Relaxed structures: Pm-3m AuZn(110) on Fm-3m LiI(100)

4 cells of AuZn(110) on 3 of LiI(100), with [001] along [001]; the film is strained by +0.8% and −4.9% in the plane and +3.2% along its normal. The learned potential PET-MAD placed the film on the substrate, for up to three pairs of terminations. DFT then relaxed up to 6 Å on each side of the interface, with the rest of the substrate held and the rest of the film rigid, and the same atoms of each slab alone.

The interface (24 Au, 21 I, 21 Li and 24 Zn atoms), relaxed in r2SCAN+rVV10:
90
Lattice="4.2215 4.2215 0 -8.443 4.2215 0 0 0 46.08" pbc="T T F"
I -2.106 2.107 6.692
I -6.327 6.328 6.692
I -2.106 6.328 6.692
Li -8.438 4.223 6.958
Li -4.216 4.223 6.958
Li 0.005 4.223 6.958
Li -2.097 2.118 9.621
Li -6.319 6.339 9.621
Li -2.097 6.339 9.621
I -8.44 4.219 9.752
I -4.218 4.219 9.752
I 0.003 4.219 9.752
Li 0 0 12.671
I -2.111 2.111 12.671
I 2.111 2.111 12.671
Li -4.221 4.221 12.671
Li 0 4.221 12.671
I -2.111 6.332 12.671
I 0 0 15.656
Li -2.111 2.111 15.656
Li 2.111 2.111 15.656
I -4.221 4.221 15.656
I 0 4.221 15.656
Li -2.111 6.332 15.656
Li 0 0 18.641
I -2.111 2.111 18.641
I 2.111 2.111 18.641
Li -4.221 4.221 18.641
Li 0 4.221 18.641
I -2.111 6.332 18.641
Li -2.108 2.094 21.592
Li 2.096 2.125 21.596
I -4.225 4.221 21.585
I -0.012 4.222 21.599
Li -2.105 6.325 21.604
I -4.218 8.431 21.593
Li -4.248 4.211 24.431
I -2.12 2.096 24.517
I 2.094 2.102 24.526
Li -4.227 8.418 24.515
Li -0.023 4.217 24.573
I -2.122 6.323 24.585
Au -2.794 2.33 27.829
Au -0.62 4.397 27.85
Au -5.89 5.436 27.836
Zn -0.121 1.787 27.934
Zn -5.413 2.829 27.881
Zn 1.979 3.886 27.924
Zn -3.287 4.948 27.933
Au -3.862 7.63 27.855
Zn -1.725 3.356 30.088
Zn -6.976 4.431 30.098
Zn 0.412 5.49 30.095
Zn -4.882 6.519 30.093
Au -2.232 6.01 30.224
Au -1.186 0.732 30.301
Au 0.929 2.834 30.29
Au -4.349 3.89 30.359
Au -0.648 4.41 32.435
Au -3.826 7.589 32.445
Zn -0.123 1.78 32.545
Au -2.768 2.314 32.494
Zn -5.424 2.811 32.544
Zn 1.983 3.889 32.543
Zn -3.268 4.968 32.538
Au -5.923 5.467 32.489
Au -1.185 0.728 34.777
Au 0.926 2.839 34.777
Zn -1.713 3.367 34.777
Au -4.351 3.894 34.777
Zn -6.99 4.422 34.777
Zn 0.398 5.477 34.777
Au -2.24 6.005 34.777
Zn -4.879 6.533 34.777
Au -2.767 2.311 37.035
Au -0.656 4.422 37.035
Au -5.933 5.477 37.035
Au -3.822 7.588 37.035
Zn -0.13 1.784 37.079
Zn -5.407 2.839 37.079
Zn 1.981 3.894 37.079
Zn -3.296 4.95 37.079
Au -1.182 0.722 39.36
Au 0.929 2.833 39.36
Zn -1.71 3.362 39.43
Au -4.348 3.888 39.36
Zn -6.987 4.417 39.43
Zn 0.401 5.472 39.43
Au -2.238 5.999 39.36
Zn -4.876 6.528 39.43

The strained slab of Pm-3m AuZn(110) alone (24 Au and 24 Zn atoms), relaxed in r2SCAN+rVV10:
48
Lattice="4.2215 4.2215 0 -8.443 4.2215 0 0 0 25.6" pbc="T T F"
Zn -0.161 1.806 7.042
Zn -5.435 2.865 7.04
Zn 1.955 3.922 7.041
Zn -3.325 4.974 7.04
Au -2.799 2.338 7.054
Au -0.685 4.446 7.059
Au -5.965 5.504 7.058
Au -3.851 7.612 7.054
Zn -1.755 3.4 9.297
Zn -7.031 4.456 9.296
Zn 0.36 5.515 9.297
Zn -4.918 6.569 9.297
Au -1.225 0.763 9.432
Au 0.886 2.874 9.426
Au -4.392 3.931 9.431
Au -2.278 6.038 9.427
Au -2.807 2.345 11.646
Au -0.696 4.456 11.643
Au -5.971 5.51 11.644
Au -3.863 7.624 11.645
Zn -0.168 1.82 11.683
Zn -5.447 2.873 11.684
Zn 1.94 3.928 11.683
Zn -3.334 4.986 11.683
Au -1.184 0.724 13.935
Au 0.927 2.835 13.935
Zn -1.712 3.362 13.935
Au -4.35 3.89 13.935
Zn -6.989 4.418 13.935
Zn 0.399 5.473 13.935
Au -2.24 6.001 13.935
Zn -4.878 6.528 13.935
Zn -0.129 1.779 16.237
Au -2.766 2.307 16.193
Zn -5.406 2.835 16.237
Zn 1.982 3.89 16.237
Au -0.655 4.417 16.193
Zn -3.295 4.945 16.237
Au -5.932 5.473 16.193
Au -3.821 7.583 16.193
Au -1.181 0.718 18.517
Au 0.929 2.829 18.517
Au -4.347 3.884 18.517
Au -2.237 5.995 18.517
Zn -1.709 3.357 18.588
Zn -6.986 4.413 18.588
Zn 0.401 5.468 18.588
Zn -4.875 6.523 18.588
